Relaxed structures: amorphous SiO2/HfO2 with an oxide layer of 50% Ge and 50% Po

Each slab has the added oxide between SiO2 below and HfO2 above. Learned potentials melted, quenched and relaxed it. DFT then relaxed only its middle, for up to 12 steps.

A slab (Ge4Hf24O112Po4Si24), relaxed in r2SCAN:
168
Lattice="10.5 0 0 0 10.5 0 0 0 30" pbc="T T F"
O 2.996 5.014 5.375
O 5.246 6.572 5.715
O 5.366 3.873 5.776
Si 4.455 5.193 6.077
O 0.257 4.085 6.339
O 7.318 8.254 6.31
Si 1.819 4.564 6.442
O 7.016 1.911 6.514
O 10.146 8.079 6.664
Si 5.887 7.631 6.8
O 3.101 0.407 6.896
Si 5.922 2.995 7.035
O 2.465 3.141 6.963
O 1.563 6.036 7.106
Si 8.675 8.676 7.148
O 4.772 8.794 7.053
O 8.685 10.321 7.196
Si 8.118 1.306 7.548
Si 0.922 7.451 7.545
O 2.119 8.527 7.482
Si 3.167 1.871 7.644
Si 3.418 9.474 7.629
O 9.255 2.443 7.659
O 4.248 5.209 7.735
O 4.739 2.2 7.792
Si 10.026 3.853 7.792
O 6.521 4.073 8.126
O 9.201 5.213 8.193
O 6.17 6.789 8.173
Si 5.619 5.339 8.646
O 8.483 7.932 8.573
O 0.644 3.569 8.946
O 7.323 1.287 8.963
O 0.328 7.123 9.038
O 2.486 1.594 9.099
Si 9.276 6.598 9.092
O 3.622 9.763 9.231
Si 2.927 0.405 10.112
O 5.204 5.546 10.151
Si 7.295 0.763 10.52
O 8.595 6.305 10.497
Si 0.864 3.347 10.584
O 1.671 10.096 10.739
O 6.065 10.277 10.932
O 8.65 10.453 10.922
O 2.415 3.581 11.056
O 3.699 1.256 11.245
O 0.342 1.922 11.184
O 0.037 4.503 11.385
Po 2.999 6.874 11.37
O 7.3 2.035 11.489
O 4.987 3.558 11.586
O 4.045 8.534 11.579
Si 5.571 5.149 11.716
Si 3.633 2.789 11.845
O 7.103 4.536 11.944
Ge 0.854 0.453 12.015
Si 8.009 6.672 11.967
O 6.375 6.689 12.091
O 8.228 8.257 12.236
Si 8.745 9.764 12.411
O 4.15 5.695 12.478
Si 7.423 3.107 12.658
Po 5.634 9.236 12.704
O 10.302 9.807 12.76
Si 9.903 4.61 12.898
O 9.006 5.957 13.029
O 1.995 7.197 13.042
O 8.964 3.303 13.172
O 1.829 0.628 13.41
O 3.449 2.591 13.449
O 4.516 0.113 13.645
O 7.869 10.413 13.604
O 6.473 2.877 13.944
O 0.567 4.674 13.968
Si 3.253 1.085 14.052
O 4.602 7.665 14.425
Ge 2.911 7.108 14.583
O 2.746 5.562 15.355
O 2.032 8.281 15.466
O 2.968 0.873 15.617
Ge 1.13 4.878 15.605
O 6.957 8.742 15.589
Po 6.883 3.37 15.925
O 1.383 3.184 16.041
Ge 5.492 7.848 16.021
Po 8.409 10.237 15.963
O 8.079 1.721 16.091
O 5.321 2.369 16.539
O 5.541 6.168 16.503
Hf 2.291 9.829 16.592
O 0.124 5.804 16.652
O 4.466 9.04 16.793
O 0.23 9.866 16.911
Si 1.407 2.808 17.604
O 0.036 2.031 18.069
O 8.22 10.282 18.14
O 2.666 1.969 18.227
O 6.43 4.041 18.2
O 1.338 4.225 18.399
Hf 5.206 5.826 18.502
O 8.942 7.428 18.498
O 6.25 7.692 18.467
O 2.857 9.946 18.474
Hf 5.035 2.491 18.599
O 9.048 4.266 18.573
O 3.949 4.22 18.659
Hf 10.304 5.778 18.712
O 3.719 7.256 18.665
Hf 10.014 9.152 18.692
O 5.516 0.485 18.782
Hf 4.809 9.092 18.884
O 0.942 7.82 18.971
Si 10.462 1.736 19.663
O 0.53 0.18 19.755
Hf 7.308 0.391 20.01
O 6.572 2.338 20.037
Hf 7.705 4.109 19.962
Hf 2.549 0.657 20.067
Hf 2.507 4.085 20.11
O 6.471 5.745 20.11
Hf 7.599 7.509 20.065
Hf 2.44 7.304 20.179
O 1.202 5.68 20.3
O 9.051 2.001 20.397
O 6.313 9.199 20.431
O 3.806 2.237 20.51
O 1.194 2.409 20.467
O 8.895 9.27 20.491
O 8.973 5.837 20.577
O 3.525 9.255 20.619
O 3.724 5.719 20.654
O 2.537 0.514 22.23
O 7.788 0.515 22.219
O 2.538 3.993 22.228
O 7.789 3.992 22.22
O 2.55 7.503 22.225
O 7.801 7.503 22.215
O 5.066 0.505 22.424
O 10.318 0.505 22.425
O 5.067 3.998 22.424
O 10.318 3.998 22.426
O 5.077 7.502 22.413
O 10.329 7.502 22.416
Hf 3.95 2.252 22.716
Hf 9.201 2.251 22.709
Hf 9.214 5.75 22.702
Hf 3.962 5.751 22.706
Hf 3.961 9.252 22.708
Hf 9.214 9.252 22.7
Hf 1.292 0.503 23.816
Hf 6.545 0.504 23.808
Hf 1.293 3.998 23.815
Hf 6.545 3.998 23.808
Hf 1.299 7.5 23.809
Hf 6.551 7.501 23.8
O 0.144 2.251 24.238
O 2.588 2.254 24.197
O 5.396 2.253 24.237
O 7.838 2.253 24.188
O 0.155 5.754 24.233
O 2.596 5.75 24.179
O 5.406 5.756 24.229
O 7.846 5.75 24.171
O 0.154 9.248 24.232
O 5.407 9.249 24.23
O 2.595 9.254 24.18
O 7.846 9.255 24.169

A slab (Ge4Hf24O112Po4Si24), relaxed in r2SCAN:
168
Lattice="10.5 0 0 0 10.5 0 0 0 30" pbc="T T F"
O 10.183 8.895 5.473
O 0.717 1.18 5.696
O 9.416 6.224 5.744
O 10.373 3.712 5.822
O 7.665 4.291 6.094
O 4.187 0.811 6.191
O 5.076 3.48 6.236
Si 9.2 7.764 6.239
Si 0.645 10.102 6.168
O 7.568 8.087 6.293
O 2.205 9.547 6.324
O 2.51 2.918 6.373
Si 9.216 4.729 6.398
Si 0.905 2.618 6.499
O 4.89 8.663 6.646
Si 3.995 2.358 6.765
Si 6.223 4.49 6.842
O 5.842 6.102 6.803
Si 3.746 9.859 6.864
Si 6.169 7.696 7.102
O 10.27 10.38 7.502
O 9.73 7.758 7.774
O 9.373 4.705 8.028
O 0.59 2.769 8.119
O 4.166 2.169 8.385
O 6.368 3.982 8.37
Si 9.988 9.17 8.515
O 3.679 10.112 8.485
O 6.127 0.39 8.666
O 6.428 7.874 8.725
Si 10.389 3.931 9.041
Si 4.596 0.791 9.148
O 0.977 9.071 9.136
O 8.571 9.499 9.192
Si 7.519 0.173 9.535
O 8.313 1.578 9.457
O 1.153 4.657 9.774
Si 6.154 4.303 9.934
O 4.203 7.178 10.145
Si 5.814 7.266 10.081
O 9.476 3.678 10.291
O 6.543 5.833 10.286
O 4.67 4.055 10.489
O 4.413 0.754 10.745
Si 8.418 2.589 10.705
Si 0.982 9.306 10.787
O 7.028 3.359 10.921
O 7.298 10.469 11.125
O 0.466 0.331 11.17
O 2.515 8.987 11.178
Si 1.572 4.861 11.327
O 6.197 8.177 11.32
O 2.085 6.377 11.405
Si 3.194 7.535 11.385
O 10.451 8.359 11.609
O 2.675 3.833 11.954
O 9 2.025 12.078
Si 4.296 3.808 12.06
Si 6.778 9.382 12.207
O 0.307 4.642 12.339
Si 4.516 0.854 12.383
Si 10.177 0.998 12.451
O 4.877 2.412 12.633
O 3.892 7.565 12.834
O 5.612 10.266 12.949
O 4.874 4.966 13.041
O 3.178 0.583 13.209
O 7.735 8.554 13.228
O 0.804 1.742 13.347
O 9.336 10.46 13.366
Po 7.332 5.806 13.498
Po 10.035 8.603 13.716
Si 1.869 0.738 14.152
O 9.389 5.962 14.155
O 1.252 9.738 14.206
Po 0.386 4.542 14.346
Hf 3.989 6.373 14.343
O 2.076 5.586 14.394
O 7.279 4.107 14.497
O 6.088 6.793 14.733
O 2.196 1.587 15.486
O 8.831 8.134 15.631
O 3.62 7.684 15.704
Po 6.93 9.042 15.8
O 10.025 1.9 16.121
O 7.124 2.056 16.227
Ge 6.991 3.822 16.253
O 5.444 4.467 16.744
Ge 1.143 2.087 16.842
Ge 3.298 8.845 16.913
O 1.95 9.895 16.931
O 8.357 10.205 16.853
Ge 8.565 1.451 17.037
O 1.602 3.758 17.052
O 8.351 4.405 17.128
O 4.905 9.569 17.228
O 6.944 7.952 17.413
Hf 8.967 8.1 17.818
O 1.097 1.388 18.462
O 9.858 6.482 18.536
O 2.878 8.207 18.501
O 8.733 1.905 18.681
Hf 5.168 4.729 18.739
O 3.374 5.763 18.725
O 10.43 9.022 18.776
O 6.476 0.292 18.889
O 6.854 5.932 18.916
Si 5.146 9.933 18.874
O 3.681 0.159 19.142
O 3.738 3.273 19.131
O 10.393 3.911 19.133
Hf 1.856 4.358 19.079
Hf 1.669 9.888 19.059
Hf 8.485 4.549 19.225
O 6.56 3.41 19.306
O 8.358 8.313 19.789
O 5.201 8.564 19.837
Hf 3.263 7.159 20.225
Hf 7.122 1.682 20.285
Hf 10.283 2.148 20.322
Hf 10.357 7.41 20.336
Hf 3.314 1.781 20.397
Hf 6.798 7.255 20.366
O 1.696 3.112 20.631
O 1.53 5.937 20.566
O 1.643 8.445 20.606
O 1.577 0.611 20.778
O 8.613 3.227 20.787
O 5.02 5.996 20.752
O 8.655 6.002 20.825
O 8.783 0.651 20.876
O 5.173 1.124 20.924
O 6.88 7.125 22.45
O 3.377 1.879 22.454
O 6.877 1.877 22.454
O 10.383 1.881 22.456
O 3.376 7.129 22.452
O 10.388 7.131 22.453
O 6.876 4.599 22.647
O 10.377 4.602 22.647
O 6.877 9.849 22.648
O 3.374 4.601 22.651
O 3.378 9.852 22.653
O 10.379 9.852 22.652
Hf 1.628 0.467 22.94
Hf 5.127 0.465 22.939
Hf 8.627 0.464 22.939
Hf 1.626 5.718 22.936
Hf 5.125 5.713 22.932
Hf 8.626 5.714 22.935
Hf 3.373 3.129 24.039
Hf 6.874 3.127 24.039
Hf 10.377 3.131 24.039
Hf 3.378 8.377 24.039
Hf 6.877 8.375 24.037
Hf 10.38 8.38 24.041
O 1.627 1.837 24.412
O 5.125 1.832 24.412
O 8.623 1.832 24.41
O 1.627 7.085 24.413
O 5.128 7.08 24.406
O 8.628 7.082 24.406
O 1.623 4.279 24.466
O 5.125 4.273 24.46
O 8.625 4.275 24.462
O 1.629 9.527 24.469
O 5.129 9.522 24.464
O 8.626 9.524 24.465

A slab (Ge4Hf24O112Po4Si24), relaxed in r2SCAN:
168
Lattice="10.5 0 0 0 10.5 0 0 0 29" pbc="T T F"
O 1.71 0.561 5.023
O 2.025 3.406 5.15
O 2.77 6.049 5.413
O 9.518 6.581 5.403
O 8.828 3.955 5.462
O 4.935 7.755 5.526
O 2.35 8.626 5.531
O 10.242 9.147 5.497
Si 1.447 2 5.744
O 10.325 1.927 5.867
Si 1.227 9.735 5.866
O 7.623 1.511 5.971
Si 3.375 7.465 5.981
Si 2.111 4.739 6.127
O 7.717 8.217 6.077
Si 8.882 2.516 6.239
Si 9.522 5.212 6.245
Si 9.323 7.994 6.185
Si 6.15 8.318 6.497
O 0.576 4.932 6.625
O 5.924 9.937 6.59
Si 6.875 0.625 7.138
O 2.175 1.933 7.201
O 3.033 4.495 7.422
O 1.116 10.161 7.456
O 8.635 5.38 7.613
O 3.365 7.484 7.606
O 9.944 7.774 7.691
O 8.842 2.826 7.836
O 5.944 7.46 7.877
O 8.086 10.448 7.983
O 5.98 1.523 8.13
Si 1.67 0.915 8.353
Si 8.258 4.146 8.588
Si 4.543 7.228 8.696
O 6.67 3.954 8.811
Si 3.392 4.515 8.99
O 0.157 1.17 9.06
Si 5.724 2.68 9.172
O 4.199 3.154 9.238
Si 0.022 8.06 9.17
O 2.788 0.277 9.335
Si 9.235 0.279 9.277
O 4.381 5.769 9.338
O 1.591 8.372 9.442
O 4.219 8.44 9.749
O 9.676 9.298 9.734
O 10.256 6.697 9.945
O 8.976 4.386 10.019
O 2.115 4.534 9.983
Si 2.819 9.255 9.999
O 6.034 1.864 10.503
O 8.583 0.861 10.684
Si 9.571 5.624 10.903
Si 1.842 4.579 11.596
O 2.68 9.461 11.589
O 8.313 6.297 11.677
O 0.295 5.064 11.846
O 7.647 9.23 11.913
Si 5.526 1.874 12.011
Si 8.055 0.295 12.132
O 5.012 3.413 12.145
O 1.936 3.073 12.225
O 2.983 5.457 12.349
O 4.26 0.949 12.356
O 6.827 1.215 12.741
Ge 8.159 7.742 12.711
Si 3.145 10.388 12.816
O 9.948 7.914 12.904
O 1.807 0.669 13.347
O 9.099 0.418 13.42
Po 4.74 4.924 13.423
O 6.691 7.064 13.545
O 3.759 9.502 14.002
Po 1.546 2.469 14.142
O 6.63 3.906 14.095
O 1.843 7.538 14.289
Si 0.279 7.906 14.292
O 3.497 3.603 14.552
O 8.03 8.834 14.601
Si 9.104 10.064 14.828
O 0.078 9.369 14.982
O 4.463 7.004 15.14
Ge 3.225 8.28 15.122
O 9.974 6.778 15.172
Po 6.506 7.622 15.539
O 2.539 1.712 15.806
Po 7.02 2.946 15.774
O 5.477 9.289 16.028
O 5.352 1.658 16.058
Ge 3.957 2.755 16.128
O 8.772 0.319 16.186
O 1.431 4.691 16.21
Ge 10.398 5.488 16.209
O 5.375 4.198 16.336
O 8.915 4.57 16.378
O 2.683 8.83 16.683
O 3.514 3.272 17.804
O 0.012 6.084 17.947
O 7.301 8.738 17.864
Hf 5.513 10.059 17.857
O 0.017 8.805 17.962
O 3.652 0.458 18.109
O 0.208 0.819 18.05
O 7.079 0.787 18.088
O 7.129 3.449 18.053
O 3.62 5.856 18.141
O 7.031 5.982 18.132
Hf 1.764 9.959 18.088
Hf 8.902 10.078 18.193
O 0.062 3.603 18.279
Hf 1.857 4.614 18.335
Hf 5.366 4.719 18.38
Hf 8.783 4.629 18.514
O 5.135 8.462 19.145
Hf 0.057 7.459 19.515
Hf 7.102 7.457 19.501
O 1.997 8.48 19.485
Hf 3.612 1.891 19.582
Hf 0.135 2.093 19.608
Hf 7.057 2.057 19.636
Hf 3.591 7.226 19.614
O 5.263 3.239 19.733
O 1.985 3.192 19.783
O 8.842 8.536 19.801
O 8.776 3.212 19.95
O 1.861 0.669 20.01
O 8.87 0.714 19.966
O 1.764 5.957 19.973
O 8.872 6.031 20.006
O 5.377 0.706 20.05
O 5.359 6.035 20.073
O 0.089 1.868 21.689
O 3.595 1.864 21.695
O 7.096 1.871 21.7
O 0.094 7.114 21.685
O 3.604 7.112 21.69
O 7.111 7.119 21.694
O 0.099 4.586 21.887
O 3.601 4.585 21.891
O 7.1 4.592 21.897
O 0.097 9.84 21.879
O 3.602 9.837 21.882
O 7.101 9.841 21.89
Hf 1.848 0.452 22.168
Hf 5.351 0.456 22.181
Hf 8.848 0.459 22.174
Hf 1.85 5.699 22.172
Hf 5.351 5.703 22.179
Hf 8.853 5.707 22.176
Hf 0.096 3.115 23.279
Hf 3.596 3.114 23.283
Hf 7.098 3.121 23.287
Hf 0.1 8.368 23.269
Hf 3.602 8.366 23.273
Hf 7.106 8.369 23.279
O 1.841 1.818 23.644
O 1.85 7.071 23.638
O 5.356 7.072 23.649
O 5.343 1.821 23.657
O 8.849 1.826 23.652
O 1.847 4.262 23.706
O 5.345 4.264 23.711
O 8.85 4.269 23.708
O 8.86 7.075 23.651
O 1.851 9.512 23.694
O 5.351 9.512 23.703
O 8.853 9.519 23.701

A slab (Ge4Hf24O112Po4Si24), relaxed in r2SCAN:
168
Lattice="10.5 0 0 0 10.5 0 0 0 30" pbc="T T F"
O 8.546 9.016 5.469
O 9.991 1.163 5.666
O 8.214 6.169 5.699
O 1.482 3.083 6.095
O 9.409 3.753 6.112
Si 7.879 7.685 6.233
Si 9.007 10.452 6.221
O 6.736 4.058 6.295
O 7.59 0.715 6.438
O 2.165 5.665 6.378
O 6.249 7.796 6.388
Si 10.462 2.546 6.455
Si 8.198 4.75 6.542
O 4.088 3.887 6.715
O 3.49 7.952 6.682
Si 2.477 4.132 6.863
O 5.176 10.099 6.904
Si 4.969 8.501 7.126
Si 5.566 3.624 7.344
Si 2.273 7.023 7.276
O 0.841 7.789 7.326
Si 6.334 0.602 7.456
O 9.816 9.944 7.546
O 5.664 2.043 7.656
O 8.616 7.689 7.671
O 10.492 2.224 8.038
Si 10.016 8.405 8.047
O 8.33 4.993 8.159
O 2.137 4.033 8.448
O 5.89 4.426 8.742
O 4.992 8.235 8.715
O 6.987 0.029 8.821
O 2.608 6.528 8.801
Si 7.31 4.896 9.423
Si 10.442 1.755 9.571
Si 2.491 5.141 9.602
O 10.238 8.11 9.583
O 0.766 0.385 9.783
O 8.865 1.57 9.873
O 2.624 9.113 9.897
O 7.265 6.394 10.038
Si 4.188 8.609 10.124
Si 7.769 0.443 10.168
O 3.848 4.698 10.365
O 4.863 10.005 10.609
O 4.387 2.106 10.666
O 0.479 2.752 10.716
O 7.601 3.942 10.696
O 1.337 5.164 10.749
Si 1.626 9.985 10.819
O 8.585 9.726 10.852
Si 9.719 8.583 11.009
O 6.769 1.052 11.306
O 4.129 7.525 11.309
Si 5.135 0.858 11.389
Si 4.077 3.509 11.437
Si 7.469 6.968 11.536
Si 1.147 3.848 11.696
O 0.552 9.116 11.733
O 9.052 7.348 11.803
O 2.308 0.43 11.928
O 6.559 8.187 11.919
O 2.635 3.388 12.221
Si 7.001 4.175 12.201
O 5.455 3.738 12.292
O 7.122 5.75 12.576
O 0.153 4.149 12.931
O 4.708 0.827 12.961
O 8.054 3.451 13.205
Po 5.005 7.574 13.327
Ge 3.155 0.152 13.44
Po 8.589 0.923 13.624
O 3.385 8.899 13.72
Si 9.482 3.812 14.026
O 4.218 5.418 14.056
O 6.272 8.99 14.257
O 9.636 9.894 14.411
O 9.728 2.3 14.629
O 6.913 1.042 14.671
Po 9.762 7.901 14.772
O 2.36 0.433 14.927
O 9.387 5.008 15.08
O 1.182 7.916 15.221
Si 6.21 10.182 15.336
Po 3.271 5.109 15.742
O 3.468 3.095 15.789
O 4.709 10.451 15.842
O 4.215 7.528 15.884
Hf 2.784 8.925 15.91
O 7.152 6.739 16.326
O 7.29 9.846 16.467
O 9.303 8.078 16.649
Hf 3.614 1.437 16.841
O 7.314 3.554 16.754
Hf 8.28 5.21 16.925
Ge 7.442 8.264 17.162
O 4.575 5.322 17.312
O 2.441 10.232 17.387
Ge 4.447 7.075 17.776
O 2.661 7.468 17.761
O 5.117 1.779 18.027
O 5.679 8.352 17.976
O 9.865 5.601 18.219
O 2.647 1.931 18.637
Hf 6.602 3.094 18.594
O 2.065 4.749 18.65
O 0.25 1.904 18.737
O 7.35 5.088 18.747
O 7.904 1.667 18.79
O 7.951 8.518 18.807
O 0.491 8.691 18.942
Hf 1.032 6.721 19.004
Hf 1.251 0.092 19.061
Ge 1.294 3.27 19.314
O 4.752 6.691 19.539
O 4.936 3.442 20.013
Hf 6.15 8.679 20.059
O 5.028 10.317 20.117
Hf 4.026 1.505 20.194
Hf 9.159 1.903 20.21
O 10.254 3.749 20.204
Hf 3.686 5.08 20.203
Hf 8.744 5.308 20.176
Hf 9.286 8.736 20.306
O 10.118 0.078 20.368
O 10.1 6.848 20.465
O 2.398 0.179 20.603
O 2.243 6.531 20.591
O 2.414 3.296 20.719
O 7.726 3.424 20.674
O 7.568 9.975 20.746
O 7.491 7.006 20.756
O 3.604 1.608 22.319
O 8.856 1.61 22.328
O 3.603 5.112 22.32
O 8.853 5.113 22.328
O 3.605 8.611 22.319
O 8.856 8.609 22.326
O 1.077 1.615 22.518
O 6.329 1.617 22.518
O 1.075 5.115 22.516
O 6.328 5.116 22.519
O 1.078 8.614 22.517
O 6.329 8.616 22.52
Hf 2.191 3.366 22.803
Hf 7.443 3.366 22.81
Hf 2.192 6.865 22.804
Hf 7.443 6.866 22.812
Hf 2.193 10.365 22.804
Hf 7.444 10.366 22.811
Hf 4.856 1.614 23.904
Hf 10.108 1.614 23.911
Hf 4.856 5.114 23.905
Hf 10.108 5.114 23.91
Hf 4.856 8.615 23.905
Hf 10.108 8.614 23.91
O 0.754 3.366 24.331
O 3.561 3.363 24.274
O 6.002 3.365 24.332
O 8.813 3.366 24.283
O 0.756 6.864 24.33
O 3.563 6.866 24.275
O 6.003 6.864 24.333
O 8.813 6.866 24.286
O 0.755 10.366 24.33
O 3.563 10.363 24.277
O 6.003 10.367 24.332
O 8.815 10.362 24.285

A slab (Ge4Hf24O112Po4Si24), relaxed in r2SCAN:
168
Lattice="10.5 0 0 0 10.5 0 0 0 30" pbc="T T F"
O 1.194 2.421 5.412
O 9.444 0.815 5.771
O 3.773 2.955 5.837
O 1.853 4.984 5.794
O 1.628 7.661 5.889
O 5.391 8.342 6.045
Si 2.246 3.444 6.129
O 3.962 6.274 6.116
O 7.312 9.922 6.07
O 5.031 0.62 6.186
Si 0.433 1.247 6.233
O 1.341 10.381 6.19
O 9.752 8.802 6.36
Si 2.404 6.354 6.484
O 6.418 5.698 6.617
Si 0.856 8.887 6.628
Si 8.786 10.09 6.623
Si 4.861 2.137 6.744
Si 5.823 9.786 6.659
O 6.269 3.005 6.756
Si 5.295 6.881 6.759
Si 6.443 4.4 7.609
O 0.125 1.775 7.737
O 2.088 3.343 7.728
O 2.34 6.485 8.113
O 1.108 8.76 8.225
O 8.699 10.322 8.238
O 4.353 1.982 8.295
O 5.719 9.681 8.288
O 5.27 7.155 8.361
O 5.158 4.375 8.604
O 7.704 4.504 8.64
Si 0.986 2.712 8.717
Si 1.553 7.498 9.127
Si 5.941 8.342 9.217
Si 4.565 3.112 9.416
O 0.121 3.906 9.364
O 7.495 8.299 9.586
Si 8.362 9.725 9.723
O 1.624 1.776 9.821
O 0.386 6.586 9.796
O 3.292 3.832 10.076
Si 7.807 4.366 10.316
O 7.35 0.313 10.393
Si 0.175 5.092 10.425
O 2.404 8.087 10.376
O 5.454 2.339 10.53
O 4.962 8.663 10.499
O 9.613 9.334 10.633
O 7.949 2.816 10.794
O 9.125 5.142 10.921
O 3.073 0.115 11.023
Si 6.83 1.665 11.088
O 6.485 4.947 11.087
Si 3.514 9.046 11.104
Si 1.997 1.31 11.304
O 1.378 4.84 11.509
Si 2.834 4.065 11.601
O 0.57 0.938 11.968
O 2.63 2.557 12.168
O 4.046 4.867 12.326
Po 10.196 8.007 12.253
Si 5.629 5.259 12.448
O 6.541 1.321 12.648
O 5.783 6.852 12.677
O 3.449 8.801 12.705
O 8.409 7.233 12.833
O 6.703 9.251 13.186
Si 6.96 7.694 13.419
O 9.935 9.506 13.54
Ge 0.38 0.479 13.646
O 1.135 7.178 13.628
Si 6.3 0.197 13.794
O 6.267 4.498 13.763
O 2.11 0.378 13.961
Si 3.301 9.772 14.005
O 4.702 0.091 14.215
O 9.938 1.63 14.548
O 6.952 7.215 14.984
O 7.118 0.511 15.131
Ge 1.892 7.357 15.188
O 2.917 8.866 15.279
Po 7.315 5.22 15.395
O 3.199 6.283 15.612
Po 8.9 1.043 16.233
O 8.89 3.574 16.237
O 10.077 9.952 16.189
O 0.686 7.514 16.398
O 5.936 5.225 16.824
O 1.142 4.737 17.128
O 5.099 8.367 17.091
Ge 10.328 3.644 17.228
Hf 4.344 6.552 17.191
Po 4.636 10.434 17.233
O 0.228 1.925 17.494
Hf 10.15 8.572 17.703
O 6.056 1.412 17.782
O 8.205 8.793 17.923
O 2.982 0.249 18.464
O 2.89 6.468 18.558
O 9.873 4.111 18.883
O 10.486 6.908 19.023
O 0.153 10.065 19.024
O 4.886 3.619 19.126
Hf 1.307 5.28 19.137
O 7.748 6.458 19.108
O 5.321 6.676 19.135
O 5.311 9.886 19.083
Hf 1.371 1.303 19.224
Hf 6.754 8.275 19.233
O 1.965 3.23 19.315
Ge 6.493 1.521 19.497
O 7.481 3.003 19.599
Hf 6.477 4.887 19.623
O 7.763 0.387 19.867
O 2.812 8.533 20.547
Hf 3.65 3.323 20.593
Hf 9.218 6.723 20.623
Hf 3.868 6.851 20.607
Hf 3.918 10.113 20.627
Hf 9.237 3.447 20.658
O 8.048 8.435 20.737
Hf 9.389 10.041 20.667
O 2.726 1.315 20.796
O 10.351 1.544 20.84
O 2.716 5.164 20.751
O 5.353 1.505 20.886
O 0.085 5.024 21.052
O 8.004 4.98 21.052
O 5.349 8.456 21.099
O 5.268 5.05 21.177
O 10.478 8.425 21.196
O 4.154 3.246 22.744
O 9.404 3.248 22.742
O 4.153 6.749 22.742
O 9.403 6.75 22.741
O 4.152 10.247 22.741
O 9.403 10.25 22.74
O 1.432 3.24 22.938
O 6.681 3.242 22.939
O 1.431 6.739 22.938
O 6.682 6.74 22.94
O 1.431 10.241 22.938
O 6.681 10.241 22.937
Hf 0.318 1.491 23.227
Hf 5.568 1.49 23.226
Hf 0.319 4.99 23.226
Hf 5.569 4.992 23.227
Hf 0.319 8.491 23.224
Hf 5.569 8.491 23.226
Hf 2.904 3.24 24.328
Hf 8.155 3.241 24.328
Hf 2.904 6.74 24.327
Hf 8.155 6.741 24.326
Hf 2.904 10.239 24.326
Hf 8.154 10.241 24.326
O 4.2 1.492 24.698
O 9.45 1.496 24.7
O 4.199 4.995 24.699
O 9.45 4.996 24.696
O 4.199 8.495 24.699
O 9.45 8.496 24.697
O 1.759 1.49 24.752
O 7.009 1.491 24.75
O 1.758 4.989 24.752
O 7.009 4.99 24.755
O 1.759 8.489 24.75
O 7.01 8.491 24.752
